Relaxed point defects in Cd16S15 (I-43m)

Each is one defect in a periodic cell, named by the atoms that it adds and removes. Nearby atoms may have rearranged, and its site needn't be the most stable one. Unless it was free, the lattice is the bulk crystal's, which may come from another functional.

One Cd vacancy (Cd31S30), relaxed in r2SCAN+rVV10:
61
Lattice="0 0 -11.4907 0 11.4907 0 11.4907 11.4907 -11.4907" pbc="T T T"
Cd 10.159 15.792 -21.337
Cd 9.8 9.8 -21.19
S 8.625 11.584 -20.03
S 8.542 17.216 -19.993
Cd 10.159 13.135 -18.68
Cd 7.176 10.065 -18.627
Cd 10.065 18.666 -18.627
Cd 6.897 16.123 -18.349
S 8.542 14.479 -17.257
S 8.517 8.517 -17.172
Cd 4.632 4.632 -16.084
Cd 6.845 6.845 -16.137
Cd 10.041 10.041 -15.872
Cd 4.354 10.065 -15.806
Cd 7.15 12.953 -15.831
Cd 10.065 15.845 -15.806
S 5.81 8.517 -14.464
S 8.517 17.3 -14.464
S 2.988 5.725 -14.44
S 8.621 11.484 -14.361
S 2.951 11.584 -14.357
S 5.725 14.479 -14.44
S 11.484 20.111 -14.361
Cd 1.791 9.8 -13.181
Cd 9.8 13.282 -13.181
Cd 4.354 7.176 -12.916
Cd 7.11 10.041 -12.941
Cd 7.176 15.845 -12.916
Cd 10.041 18.601 -12.941
Cd 1.644 4.302 -12.822
Cd 4.302 13.135 -12.822
S 0.024 5.741 -11.467
S 8.621 8.621 -11.498
S 5.741 11.514 -11.467
S 5.696 5.696 -11.429
S 2.951 8.625 -11.398
S 8.625 14.442 -11.398
S 2.685 2.685 -11.303
Cd 4.179 4.179 -10.045
Cd 1.509 7.114 -9.981
Cd 7.15 7.15 -10.029
Cd 7.114 13 -9.981
Cd 4.302 10.159 -9.846
S 0.188 2.685 -8.806
S 2.685 11.678 -8.806
S 3.014 5.786 -8.477
S 5.725 8.542 -8.503
S 0.093 8.625 -8.54
S 5.786 14.505 -8.477
Cd 1.446 4.179 -7.312
Cd 4.179 12.937 -7.312
Cd 1.644 10.159 -7.189
Cd 4.632 6.897 -6.858
S 0.062 5.696 -5.794
S 2.988 8.542 -5.766
S 5.696 11.552 -5.794
S 0.024 0.024 -5.75
S 3.014 3.014 -5.705
Cd 1.509 1.509 -4.377
Cd 1.462 7.15 -4.341
S 0.093 2.951 -2.866
